Relaxed structures: Pna21 MgSiN2(010) on Fm-3m CaTe(100)

4 cells of MgSiN2(010) on 5 of CaTe(100), with [100] along [01-3]; the film is strained by +1.1% and −4.4% in the plane and +2.0% along its normal. The learned potential PET-MAD placed the film on the substrate, for up to three pairs of terminations. DFT then relaxed up to 6 Å on each side of the interface, with the rest of the substrate held and the rest of the film rigid, and the same atoms of each slab alone.

The interface (30 Ca, 48 Mg, 96 N, 48 Si and 30 Te atoms), relaxed in r2SCAN+rVV10:
252
Lattice="4.497 8.994 0 -8.994 4.497 0 0 0 50.4" pbc="T T F"
Te -8.991 4.496 6.764
Te -4.494 4.496 6.764
Te 0.003 4.496 6.764
Te -4.494 8.993 6.764
Te 0.003 8.993 6.764
Ca -2.244 2.248 6.929
Ca -6.741 6.745 6.929
Ca -2.244 6.745 6.929
Ca 2.253 6.745 6.929
Ca -2.244 11.242 6.929
Te -2.246 2.25 10.021
Ca -8.987 4.5 9.97
Ca -4.49 4.5 9.97
Ca 0.007 4.5 9.97
Te -6.743 6.747 10.021
Te -2.246 6.747 10.021
Te 2.251 6.747 10.021
Ca -4.49 8.997 9.97
Ca 0.007 8.997 9.97
Te -2.246 11.244 10.021
Te 0 0 13.175
Ca -2.248 2.248 13.175
Te -4.497 4.497 13.175
Te 0 4.497 13.175
Ca -6.745 6.745 13.175
Ca -2.248 6.745 13.175
Ca 2.248 6.745 13.175
Te -4.497 8.994 13.175
Te 0 8.994 13.175
Ca -2.248 11.242 13.175
Ca 0 0 16.355
Te -2.248 2.248 16.355
Ca -4.497 4.497 16.355
Ca 0 4.497 16.355
Te -6.745 6.745 16.355
Te -2.248 6.745 16.355
Te 2.248 6.745 16.355
Ca -4.497 8.994 16.355
Ca 0 8.994 16.355
Te -2.248 11.242 16.355
Ca -2.212 2.218 19.436
Te -8.93 4.499 19.519
Te 0.044 4.495 19.53
Ca -2.262 6.704 19.509
Ca 2.2 6.812 19.492
Te -0.065 8.993 19.549
Ca -2.259 11.22 19.464
Te -4.499 4.457 19.568
Ca -6.704 6.761 19.553
Te -4.525 9.007 19.555
Te -1.84 2.106 22.447
Te 1.989 7.119 22.607
Te -2.319 11.166 22.594
Te -2.377 6.247 22.689
Ca -4.922 9.51 22.717
Ca -4.181 3.877 22.77
Ca 0.173 4.465 22.799
Ca -8.598 4.691 22.769
Ca -0.576 8.678 22.907
Te -6.391 6.888 22.999
N -3.705 3.173 25.103
N -8.078 5.138 25.115
N -5.44 9.754 25.093
Mg -1.8 2.205 25.221
N -1.088 7.875 25.162
Mg 0.794 6.871 25.28
Mg -6.17 4.469 25.373
N 0.689 4.731 25.429
Si -2.229 6.632 25.377
Si -6.665 8.657 25.394
Mg -3.534 9.091 25.466
N -3.819 7.078 25.684
N 2.689 9.182 25.667
Si 4.269 8.694 25.805
Si -0.234 11.082 25.796
N -1.838 11.453 25.767
N -1.794 5.48 26.604
N -6.398 7.651 26.755
Mg -3.387 4.214 26.874
Si -0.35 4.539 26.852
Mg -7.955 6.354 26.867
N 0.317 9.982 26.94
Si -4.874 6.807 26.991
Mg -5.72 10.705 26.988
N -4.277 12.109 27.003
N -0.813 2.865 27.082
Mg -1.152 8.586 27.078
Si 1.779 9.034 27.099
N -5.27 5.121 27.183
N 1.455 7.346 27.231
Si -2.744 11.281 27.186
N -2.985 9.601 27.358
N 0.357 5.066 28.382
N -4.157 7.326 28.499
N 2.585 9.646 28.504
Si -1.561 2.357 28.608
Mg -2.298 6.263 28.622
N -1.921 11.909 28.56
Si -6.06 4.605 28.661
Si 0.672 6.757 28.656
Mg -6.814 8.486 28.652
Si -3.83 9.009 28.728
N -3.031 3.299 28.81
N -7.553 5.514 28.824
Mg -0.065 10.913 28.757
Mg -4.583 13.123 28.763
N -0.814 7.652 28.892
N -5.33 9.889 28.89
N -0.611 2.493 30.069
N -5.105 4.74 30.107
N 1.625 6.945 30.098
N -2.863 9.209 30.146
Si -3.494 4.088 30.303
Mg -0.397 4.523 30.282
Si -7.999 6.332 30.298
Mg -4.905 6.761 30.325
Si -1.252 8.552 30.313
Mg 1.822 8.999 30.315
Si -5.753 10.796 30.302
Mg -2.678 11.25 30.342
N -2.347 5.348 30.514
N -6.844 7.596 30.514
N -0.099 9.845 30.514
N -4.596 12.093 30.514
N -3.471 3.099 31.756
N -7.968 5.348 31.756
N -1.222 7.596 31.756
N -5.719 9.845 31.756
Mg -1.531 2.266 31.964
Mg -6.028 4.515 31.964
Si -2.375 6.318 31.958
Mg 0.717 6.763 31.964
Si -6.872 8.566 31.958
Mg -3.78 9.012 31.964
Si -0.126 10.815 31.958
Si -4.623 13.063 31.958
N 0.511 4.723 32.159
N -3.986 6.971 32.159
N 2.759 9.22 32.159
N -1.738 11.468 32.159
N -1.936 5.451 33.397
N -6.433 7.699 33.397
N 0.313 9.948 33.397
N -4.184 12.196 33.397
Mg -3.444 4.066 33.594
Si -0.444 4.558 33.598
Mg -7.941 6.314 33.594
Si -4.941 6.807 33.598
Mg -1.195 8.563 33.594
Si 1.805 9.055 33.598
Mg -5.692 10.811 33.594
Si -2.692 11.304 33.598
N -0.772 2.87 33.803
N -5.269 5.119 33.803
N 1.477 7.367 33.803
N -3.02 9.616 33.803
N 0.352 5.118 35.041
N -4.145 7.367 35.041
N 2.6 9.615 35.041
N -1.897 11.864 35.041
Si -1.569 2.31 35.245
Si -6.066 4.558 35.245
Mg -2.32 6.314 35.249
Si 0.68 6.807 35.245
Mg -6.817 8.563 35.249
Si -3.817 9.055 35.245
Mg -0.071 10.811 35.249
Mg -4.568 13.06 35.249
N -3.061 3.202 35.447
N -7.558 5.45 35.447
N -0.812 7.699 35.447
N -5.309 9.947 35.447
N -0.613 2.475 36.684
N -5.11 4.723 36.684
N 1.635 6.972 36.684
N -2.862 9.22 36.684
Si -3.499 4.069 36.885
Mg -0.408 4.515 36.879
Si -7.996 6.318 36.885
Mg -4.905 6.764 36.879
Si -1.251 8.566 36.885
Mg 1.84 9.012 36.879
Si -5.748 10.815 36.885
Mg -2.657 11.261 36.879
N -2.347 5.348 37.087
N -6.844 7.596 37.087
N -0.099 9.845 37.087
N -4.596 12.093 37.087
N -3.471 3.099 38.329
N -7.968 5.348 38.329
N -1.222 7.596 38.329
N -5.719 9.845 38.329
Mg -1.531 2.266 38.537
Mg -6.028 4.515 38.537
Si -2.375 6.318 38.531
Mg 0.717 6.763 38.537
Si -6.872 8.566 38.531
Mg -3.78 9.012 38.537
Si -0.126 10.815 38.531
Si -4.623 13.063 38.531
N 0.514 4.721 38.736
N -3.983 6.97 38.736
N 2.762 9.219 38.736
N -1.735 11.467 38.736
N -1.93 5.461 39.973
N -6.427 7.709 39.973
N 0.319 9.958 39.973
N -4.178 12.206 39.973
Mg -3.436 4.077 40.129
Mg -7.933 6.325 40.129
Mg -1.187 8.574 40.129
Mg -5.684 10.822 40.129
Si -0.445 4.56 40.176
Si -4.942 6.808 40.176
Si 1.803 9.057 40.176
Si -2.694 11.305 40.176
N -0.773 2.866 40.364
N -5.27 5.114 40.364
N 1.475 7.363 40.364
N -3.022 9.611 40.364
N 0.339 5.112 41.626
N -4.158 7.36 41.626
N 2.587 9.609 41.626
N -1.91 11.857 41.626
Si -1.552 2.289 41.81
Si -6.049 4.538 41.81
Si 0.696 6.786 41.81
Si -3.801 9.035 41.81
Mg -2.307 6.362 41.856
Mg -6.804 8.611 41.856
Mg -0.059 10.859 41.856
Mg -4.556 13.108 41.856
N -3.046 3.178 41.985
N -7.543 5.427 41.985
N -0.797 7.675 41.985
N -5.294 9.924 41.985
Si 1.037 2.076 43.157
N -0.588 2.473 43.226
Si -3.46 4.325 43.157
N -5.085 4.722 43.226
Si 3.285 6.573 43.157
N 1.661 6.97 43.226
Si -1.212 8.822 43.157
N -2.836 9.219 43.226
Mg -0.474 4.52 43.499
Mg -4.971 6.769 43.499
Mg 1.775 9.017 43.499
Mg -2.722 11.265 43.499
N -2.316 5.368 43.669
N -6.813 7.617 43.669
N -0.068 9.865 43.669
N -4.565 12.114 43.669

The strained slab of Pna21 MgSiN2(010) alone (48 Mg, 96 N and 48 Si atoms), relaxed in r2SCAN+rVV10:
192
Lattice="4.497 8.994 0 -8.994 4.497 0 0 0 32" pbc="T T F"
N -3.434 3.118 6.74
N -7.931 5.367 6.74
N -1.186 7.615 6.74
N -5.683 9.863 6.74
Mg -1.591 2.267 6.911
Mg -6.088 4.516 6.911
Mg 0.658 6.764 6.911
Mg -3.839 9.013 6.911
N 0.541 4.722 7.189
Si -2.333 6.569 7.25
N -3.956 6.971 7.188
Si -6.83 8.817 7.25
N 2.789 9.219 7.188
Si -0.084 11.066 7.25
N -1.708 11.468 7.189
Si -4.581 13.314 7.25
N -1.92 5.421 8.428
N -6.417 7.67 8.428
N 0.329 9.918 8.428
N -4.168 12.167 8.428
Mg -3.428 4.106 8.554
Si -0.425 4.531 8.603
Mg -7.925 6.354 8.554
Si -4.922 6.779 8.603
Mg -1.179 8.603 8.554
Si 1.824 9.028 8.603
Mg -5.676 10.851 8.554
Si -2.673 11.276 8.603
N -0.78 2.852 8.787
N -5.277 5.101 8.787
N 1.469 7.349 8.787
N -3.028 9.598 8.787
N 0.351 5.103 10.055
N -4.146 7.352 10.055
N 2.6 9.6 10.055
N -1.897 11.848 10.055
Si -1.567 2.301 10.24
Si -6.064 4.55 10.24
Si 0.682 6.798 10.24
Si -3.815 9.047 10.24
Mg -2.309 6.318 10.283
Mg -6.806 8.567 10.283
Mg -0.06 10.815 10.283
Mg -4.557 13.064 10.283
N -3.052 3.205 10.44
N -7.55 5.454 10.44
N -0.804 7.702 10.44
N -5.301 9.951 10.44
N -0.609 2.466 11.682
N -5.106 4.714 11.682
N 1.639 6.963 11.682
N -2.858 9.211 11.682
Si -3.495 4.061 11.883
Mg -0.408 4.504 11.888
Si -7.992 6.31 11.883
Mg -4.905 6.752 11.888
Si -1.246 8.558 11.883
Mg 1.841 9.001 11.888
Si -5.744 10.807 11.883
Mg -2.656 11.249 11.888
N -2.342 5.341 12.092
N -6.839 7.589 12.092
N -0.094 9.838 12.092
N -4.591 12.086 12.092
N -3.466 3.092 13.334
N -7.963 5.341 13.334
N -1.217 7.589 13.334
N -5.714 9.838 13.334
Mg -1.526 2.259 13.543
Mg -6.023 4.508 13.543
Si -2.369 6.311 13.537
Mg 0.723 6.756 13.543
Si -6.866 8.559 13.537
Mg -3.774 9.005 13.543
Si -0.121 10.808 13.537
Si -4.618 13.056 13.537
N 0.516 4.716 13.737
N -3.981 6.964 13.737
N 2.765 9.213 13.737
N -1.732 11.461 13.737
N -1.93 5.444 14.975
N -6.427 7.692 14.975
N 0.318 9.941 14.975
N -4.179 12.189 14.975
Mg -3.439 4.059 15.172
Si -0.439 4.551 15.176
Mg -7.936 6.307 15.172
Si -4.936 6.8 15.176
Mg -1.19 8.556 15.172
Si 1.81 9.048 15.176
Mg -5.687 10.804 15.172
Si -2.687 11.297 15.176
N -0.766 2.863 15.381
N -5.263 5.112 15.381
N 1.482 7.36 15.381
N -3.015 9.608 15.381
N 0.357 5.111 16.619
N -4.14 7.36 16.619
N 2.606 9.608 16.619
N -1.891 11.857 16.619
Si -1.563 2.303 16.823
Si -6.06 4.551 16.823
Mg -2.315 6.308 16.827
Si 0.685 6.8 16.823
Mg -6.812 8.556 16.827
Si -3.812 9.048 16.823
Mg -0.066 10.805 16.827
Mg -4.563 13.053 16.827
N -3.055 3.195 17.025
N -7.552 5.443 17.025
N -0.807 7.692 17.025
N -5.304 9.94 17.025
N -0.608 2.468 18.262
N -5.105 4.716 18.262
N 1.64 6.965 18.262
N -2.857 9.213 18.262
Si -3.494 4.062 18.463
Mg -0.403 4.508 18.457
Si -7.991 6.311 18.463
Mg -4.9 6.757 18.457
Si -1.246 8.559 18.463
Mg 1.846 9.005 18.457
Si -5.743 10.808 18.463
Mg -2.651 11.254 18.457
N -2.342 5.341 18.665
N -6.839 7.589 18.665
N -0.094 9.838 18.665
N -4.591 12.086 18.665
N -3.466 3.092 19.907
N -7.963 5.341 19.907
N -1.217 7.589 19.907
N -5.714 9.838 19.907
Mg -1.526 2.259 20.116
Mg -6.023 4.508 20.116
Si -2.369 6.311 20.109
Mg 0.723 6.756 20.116
Si -6.866 8.559 20.109
Mg -3.774 9.005 20.116
Si -0.121 10.808 20.109
Si -4.618 13.056 20.109
N 0.519 4.715 20.314
N -3.978 6.963 20.314
N 2.767 9.211 20.314
N -1.73 11.46 20.314
N -1.925 5.454 21.551
N -6.422 7.702 21.551
N 0.324 9.951 21.551
N -4.173 12.199 21.551
Mg -3.43 4.07 21.707
Mg -7.927 6.318 21.707
Mg -1.182 8.567 21.707
Mg -5.679 10.815 21.707
Si -0.44 4.553 21.754
Si -4.937 6.801 21.754
Si 1.808 9.05 21.754
Si -2.689 11.298 21.754
N -0.768 2.859 21.942
N -5.265 5.107 21.942
N 1.481 7.356 21.942
N -3.016 9.604 21.942
N 0.344 5.105 23.204
N -4.153 7.353 23.204
N 2.593 9.602 23.204
N -1.904 11.85 23.204
Si -1.547 2.282 23.388
Si -6.044 4.531 23.388
Mg -2.302 6.355 23.434
Si 0.702 6.779 23.388
Mg -6.799 8.604 23.434
Si -3.796 9.028 23.388
Mg -0.053 10.852 23.434
Mg -4.55 13.101 23.434
N -3.04 3.171 23.563
N -7.537 5.42 23.563
N -0.792 7.668 23.563
N -5.289 9.917 23.563
Si -3.455 4.318 24.735
Si -7.952 6.566 24.735
Si -1.206 8.815 24.735
Si -5.703 11.063 24.735
N -0.582 2.466 24.805
N -5.079 4.715 24.805
N 1.666 6.963 24.805
N -2.831 9.212 24.805
Mg -0.469 4.513 25.077
Mg -4.966 6.761 25.077
Mg 1.78 9.01 25.077
Mg -2.717 11.258 25.077
N -2.311 5.361 25.247
N -6.808 7.61 25.247
N -0.062 9.858 25.247
N -4.559 12.107 25.247

The interface (30 Ca, 48 Mg, 96 N, 48 Si and 30 Te atoms), relaxed in r2SCAN+rVV10:
252
Lattice="4.497 8.994 0 -8.994 4.497 0 0 0 50.4" pbc="T T F"
Te -8.991 4.496 6.78
Te -4.494 4.496 6.78
Te 0.003 4.496 6.78
Te -4.494 8.993 6.78
Te 0.003 8.993 6.78
Ca -2.244 2.248 6.944
Ca -6.741 6.745 6.944
Ca -2.244 6.745 6.944
Ca 2.253 6.745 6.944
Ca -2.244 11.242 6.944
Te -2.246 2.25 10.037
Ca -8.987 4.5 9.985
Ca -4.49 4.5 9.985
Ca 0.007 4.5 9.985
Te -6.743 6.747 10.037
Te -2.246 6.747 10.037
Te 2.251 6.747 10.037
Ca -4.49 8.997 9.985
Ca 0.007 8.997 9.985
Te -2.246 11.244 10.037
Te 0 0 13.19
Ca -2.248 2.248 13.19
Te -4.497 4.497 13.19
Te 0 4.497 13.19
Ca -6.745 6.745 13.19
Ca -2.248 6.745 13.19
Ca 2.248 6.745 13.19
Te -4.497 8.994 13.19
Te 0 8.994 13.19
Ca -2.248 11.242 13.19
Ca 0 0 16.37
Te -2.248 2.248 16.37
Ca -4.497 4.497 16.37
Ca 0 4.497 16.37
Te -6.745 6.745 16.37
Te -2.248 6.745 16.37
Te 2.248 6.745 16.37
Ca -4.497 8.994 16.37
Ca 0 8.994 16.37
Te -2.248 11.242 16.37
Ca -2.311 2.215 19.435
Te 0.002 0.033 19.533
Ca -2.217 6.727 19.472
Ca 2.261 6.73 19.525
Ca -6.767 6.791 19.534
Ca -2.215 11.288 19.546
Te -0.013 4.456 19.576
Te -4.522 4.564 19.559
Te -0.016 8.937 19.566
Te -4.461 8.988 19.577
Te -2.656 1.982 22.453
Te -2.149 6.623 22.588
Ca -0.087 0.138 22.714
Te 2.737 6.565 22.686
Ca -3.868 9.228 22.74
Te -2.148 11.626 22.707
Ca -0.516 4.064 22.793
Ca -4.7 4.878 22.794
Te -6.939 7.05 23.034
Ca 0.34 8.384 23.038
N -0.899 3.349 25.117
N -3.579 9.436 25.099
Mg -2.446 1.868 25.224
Mg -7.036 3.974 25.208
N -5.405 5.274 25.202
N 0.89 7.533 25.162
N 0.095 0.576 25.404
Si 0.381 2.29 25.423
Si 2.316 6.649 25.36
Mg -5.185 8.181 25.412
Mg -0.452 6.012 25.464
N -4.296 2.647 25.676
N 2.22 4.982 25.652
Si -2.256 8.669 25.706
Si -4.26 4.293 25.846
N -2.164 7.026 25.791
N 3.404 7.273 26.587
N 1.268 2.697 26.838
N -1.176 9.431 26.777
Mg -3.844 10.635 26.823
Mg 0.701 8.456 26.94
Si 3.763 8.945 26.856
N -3.257 4.868 27.048
Si -0.763 11.091 26.997
Mg -1.452 3.856 27.073
Si 1.493 4.424 27.082
Mg -6.002 6.076 27.06
N 2.288 9.853 27.124
N -2.249 12.023 27.129
Si -3.007 6.578 27.186
N -0.011 5.239 27.338
N -4.517 7.447 27.301
N -8.808 4.512 28.361
N -4.333 2.205 28.479
N -6.529 9.079 28.505
Si -2.672 1.62 28.637
Si -7.202 3.854 28.608
Mg 2.692 6.641 28.59
N -2.043 6.82 28.593
Mg 0.419 2.059 28.661
Si -0.431 6.157 28.72
Si -4.941 8.39 28.684
Mg -1.853 8.852 28.694
Mg -4.131 4.243 28.775
N 0.728 7.449 28.843
N -3.797 9.692 28.822
N -1.518 2.891 28.892
N -6.046 5.127 28.881
N -4.915 7.413 30.131
N 1.867 9.649 30.092
N -2.672 11.908 30.081
N -0.393 5.163 30.15
Si -1.547 3.882 30.323
Mg 1.539 4.342 30.326
Si -6.062 6.124 30.318
Si 0.701 8.384 30.308
Mg 3.802 8.823 30.293
Si -3.819 10.623 30.299
Mg -0.741 11.052 30.34
Mg -2.991 6.574 30.362
N -3.168 4.535 30.52
N -7.665 6.783 30.52
N -0.92 9.032 30.52
N -5.417 11.28 30.52
N -1.118 3.014 31.758
N -5.615 5.263 31.758
N 1.131 7.511 31.758
N -3.366 9.76 31.758
Mg -2.626 1.63 31.955
Si 0.374 2.122 31.959
Mg -7.123 3.878 31.955
Si -4.123 4.371 31.959
Mg -0.378 6.127 31.955
Si 2.622 6.619 31.959
Mg -4.875 8.375 31.955
Si -1.875 8.868 31.959
N 0.046 0.434 32.164
N -4.451 2.682 32.164
N 2.294 4.931 32.164
N -2.203 7.179 32.164
N 1.169 2.682 33.402
N -3.328 4.931 33.402
N 3.418 7.179 33.402
N -1.079 9.428 33.402
Mg -1.502 3.878 33.61
Si 1.498 4.37 33.607
Mg -5.999 6.127 33.61
Si -2.999 6.619 33.607
Mg 0.746 8.375 33.61
Si 3.746 8.867 33.607
Mg -3.751 10.624 33.61
Si -0.751 11.116 33.607
N 0.005 5.263 33.808
N -4.492 7.511 33.808
N 2.254 9.759 33.808
N -2.243 12.008 33.808
N -4.293 2.287 35.045
N -8.79 4.536 35.045
N -2.044 6.784 35.045
N -6.541 9.033 35.045
Si -2.682 1.633 35.246
Mg 0.41 2.079 35.24
Si -7.179 3.881 35.246
Mg -4.088 4.327 35.24
Si -0.433 6.13 35.246
Mg 2.658 6.576 35.24
Si -4.93 8.378 35.246
Mg -1.839 8.824 35.24
N -1.53 2.912 35.448
N -6.027 5.16 35.448
N 0.719 7.409 35.448
N -3.778 9.657 35.448
N -0.405 5.16 36.69
N -4.902 7.408 36.69
N 1.844 9.657 36.69
N -2.653 11.905 36.69
Si -1.557 3.882 36.892
Mg 1.535 4.327 36.898
Si -6.054 6.13 36.892
Mg -2.962 6.575 36.898
Si 0.691 8.379 36.892
Mg 3.783 8.824 36.898
Si -3.806 10.627 36.892
Mg -0.714 11.072 36.898
N -3.168 4.535 37.093
N -7.665 6.783 37.093
N -0.92 9.032 37.093
N -5.417 11.28 37.093
N -1.118 3.014 38.331
N -5.615 5.263 38.331
N 1.131 7.511 38.331
N -3.366 9.76 38.331
Mg -2.626 1.63 38.528
Si 0.374 2.122 38.532
Mg -7.123 3.878 38.528
Si -4.123 4.371 38.532
Mg -0.378 6.127 38.528
Si 2.622 6.619 38.532
Mg -4.875 8.375 38.528
Si -1.875 8.868 38.532
N 0.043 0.435 38.739
N -4.454 2.684 38.739
N 2.291 4.932 38.739
N -2.206 7.181 38.739
N 1.161 2.684 39.979
N -3.336 4.933 39.979
N 3.409 7.181 39.979
N -1.088 9.43 39.979
Mg -1.504 3.884 40.151
Si 1.499 4.371 40.184
Mg -6.001 6.132 40.151
Si -2.998 6.62 40.184
Mg 0.745 8.381 40.151
Si 3.747 8.868 40.184
Mg -3.752 10.629 40.151
Si -0.75 11.117 40.184
N 0.009 5.274 40.372
N -4.488 7.522 40.372
N 2.258 9.771 40.372
N -2.239 12.019 40.372
N -4.289 2.293 41.624
N -8.786 4.541 41.624
N -2.041 6.79 41.624
N -6.537 9.038 41.624
Si -2.683 1.634 41.819
Mg 0.372 2.088 41.838
Si -7.18 3.882 41.819
Mg -4.125 4.336 41.838
Si -0.435 6.131 41.819
Mg 2.621 6.585 41.838
Si -4.932 8.379 41.819
Mg -1.876 8.833 41.838
N -1.519 2.9 42
N -6.016 5.149 42
N 0.73 7.397 42
N -3.767 9.645 42
Si -1.698 4.117 43.17
N -0.368 5.143 43.242
Si -6.195 6.366 43.17
N -4.865 7.391 43.242
Si 0.551 8.614 43.17
N 1.88 9.64 43.242
Si -3.946 10.863 43.17
N -2.617 11.888 43.242
Mg 1.489 4.326 43.509
Mg -3.008 6.574 43.509
Mg 3.738 8.823 43.509
Mg -0.759 11.071 43.509
N -3.196 4.558 43.649
N -7.693 6.806 43.649
N -0.948 9.055 43.649
N -5.445 11.303 43.649

The strained slab of Pna21 MgSiN2(010) alone (48 Mg, 96 N and 48 Si atoms), relaxed in r2SCAN+rVV10:
192
Lattice="4.497 8.994 0 -8.994 4.497 0 0 0 32" pbc="T T F"
N -1.152 3.023 6.756
N -5.648 5.272 6.756
N 1.097 7.52 6.756
N -3.4 9.769 6.756
Mg -2.649 1.66 6.903
Mg -7.146 3.908 6.903
Mg -0.401 6.157 6.903
Mg -4.898 8.405 6.903
N 0.079 0.409 7.176
Si 0.1 2.089 7.24
N -4.418 2.657 7.176
Si -4.397 4.338 7.24
N 2.328 4.906 7.176
Si 2.349 6.586 7.24
N -2.169 7.154 7.176
Si -2.148 8.835 7.24
N 1.179 2.676 8.417
N -3.318 4.925 8.418
N 3.427 7.173 8.417
N -1.07 9.422 8.417
Mg -1.528 3.9 8.568
Si 1.496 4.37 8.6
Mg -6.025 6.148 8.568
Si -3.001 6.619 8.6
Mg 0.721 8.397 8.568
Si 3.744 8.867 8.6
Mg -3.776 10.645 8.568
Si -0.753 11.116 8.6
N 0.006 5.263 8.794
N -4.491 7.511 8.794
N 2.254 9.76 8.794
N -2.243 12.008 8.794
N -4.299 2.28 10.051
N -8.796 4.529 10.05
N -2.05 6.777 10.05
N -6.548 9.026 10.051
Si -2.681 1.632 10.236
Si -7.178 3.881 10.236
Si -0.433 6.129 10.236
Si -4.93 8.378 10.236
Mg 0.404 2.074 10.269
Mg -4.093 4.322 10.269
Mg 2.652 6.571 10.269
Mg -1.845 8.819 10.269
N -1.531 2.917 10.438
N -6.028 5.166 10.438
N 0.718 7.414 10.438
N -3.779 9.663 10.438
N -0.399 5.16 11.686
N -4.896 7.409 11.686
N 1.85 9.657 11.686
N -2.647 11.906 11.686
Si -1.552 3.88 11.888
Mg 1.534 4.324 11.901
Si -6.049 6.129 11.888
Mg -2.962 6.573 11.901
Si 0.696 8.377 11.888
Mg 3.783 8.821 11.901
Si -3.801 10.626 11.888
Mg -0.714 11.07 11.901
N -3.164 4.534 12.093
N -7.661 6.783 12.093
N -0.915 9.031 12.093
N -5.412 11.28 12.093
N -1.113 3.014 13.331
N -5.61 5.262 13.331
N 1.135 7.511 13.331
N -3.362 9.759 13.331
Mg -2.622 1.629 13.528
Si 0.378 2.122 13.532
Mg -7.119 3.878 13.528
Si -4.119 4.37 13.532
Mg -0.373 6.126 13.528
Si 2.627 6.619 13.532
Mg -4.87 8.374 13.528
Si -1.87 8.867 13.532
N 0.051 0.433 13.737
N -4.447 2.682 13.737
N 2.299 4.93 13.737
N -2.198 7.179 13.737
N 1.174 2.682 14.975
N -3.323 4.93 14.975
N 3.423 7.178 14.975
N -1.074 9.427 14.975
Mg -1.498 3.878 15.183
Si 1.502 4.37 15.18
Mg -5.995 6.126 15.183
Si -2.995 6.618 15.18
Mg 0.751 8.375 15.183
Si 3.751 8.867 15.18
Mg -3.746 10.623 15.183
Si -0.746 11.115 15.18
N 0.01 5.262 15.381
N -4.487 7.511 15.381
N 2.259 9.759 15.381
N -2.238 12.008 15.381
N -4.288 2.287 16.619
N -8.785 4.535 16.619
N -2.04 6.784 16.619
N -6.537 9.032 16.619
Si -2.677 1.632 16.819
Mg 0.414 2.078 16.813
Si -7.174 3.881 16.819
Mg -4.083 4.327 16.813
Si -0.429 6.129 16.819
Mg 2.663 6.575 16.813
Si -4.926 8.378 16.819
Mg -1.834 8.824 16.813
N -1.525 2.911 17.021
N -6.022 5.16 17.021
N 0.723 7.408 17.021
N -3.774 9.656 17.021
N -0.4 5.159 18.263
N -4.897 7.408 18.263
N 1.848 9.656 18.263
N -2.649 11.905 18.263
Si -1.552 3.881 18.465
Mg 1.54 4.326 18.471
Si -6.05 6.13 18.465
Mg -2.958 6.575 18.471
Si 0.696 8.378 18.465
Mg 3.788 8.823 18.471
Si -3.801 10.627 18.465
Mg -0.709 11.072 18.471
N -3.164 4.534 18.666
N -7.661 6.783 18.666
N -0.915 9.031 18.666
N -5.412 11.28 18.666
N -1.113 3.014 19.904
N -5.61 5.262 19.904
N 1.135 7.511 19.904
N -3.362 9.759 19.904
Mg -2.622 1.629 20.101
Si 0.378 2.122 20.105
Mg -7.119 3.878 20.101
Si -4.119 4.37 20.105
Mg -0.373 6.126 20.101
Si 2.627 6.619 20.105
Mg -4.87 8.374 20.101
Si -1.87 8.867 20.105
N 0.047 0.434 20.312
N -4.45 2.683 20.312
N 2.296 4.931 20.312
N -2.201 7.18 20.312
N 1.165 2.683 21.552
N -3.332 4.932 21.552
N 3.414 7.181 21.552
N -1.083 9.429 21.552
Mg -1.499 3.883 21.724
Mg -5.996 6.132 21.724
Mg 0.749 8.38 21.724
Mg -3.748 10.629 21.724
Si 1.503 4.371 21.757
Si -2.994 6.619 21.757
Si 3.752 8.868 21.757
Si -0.745 11.116 21.757
N 0.014 5.273 21.945
N -4.483 7.522 21.945
N 2.263 9.77 21.945
N -2.234 12.019 21.945
N -4.284 2.292 23.197
N -8.781 4.541 23.197
N -2.036 6.789 23.197
N -6.533 9.038 23.197
Si -2.679 1.633 23.392
Mg 0.377 2.087 23.411
Si -7.176 3.882 23.392
Mg -4.12 4.336 23.411
Si -0.43 6.13 23.392
Mg 2.626 6.584 23.411
Si -4.927 8.379 23.392
Mg -1.871 8.833 23.411
N -1.514 2.9 23.573
N -6.011 5.148 23.573
N 0.734 7.396 23.573
N -3.763 9.645 23.573
Si -1.693 4.117 24.743
Si -6.19 6.365 24.743
Si 0.555 8.614 24.743
Si -3.942 10.863 24.743
N -0.363 5.142 24.815
N -4.86 7.391 24.815
N 1.885 9.639 24.815
N -2.612 11.888 24.815
Mg 1.494 4.325 25.082
Mg -3.003 6.574 25.082
Mg 3.743 8.822 25.082
Mg -0.754 11.071 25.082
N -3.192 4.557 25.222
N -7.688 6.806 25.222
N -0.943 9.054 25.222
N -5.44 11.303 25.222
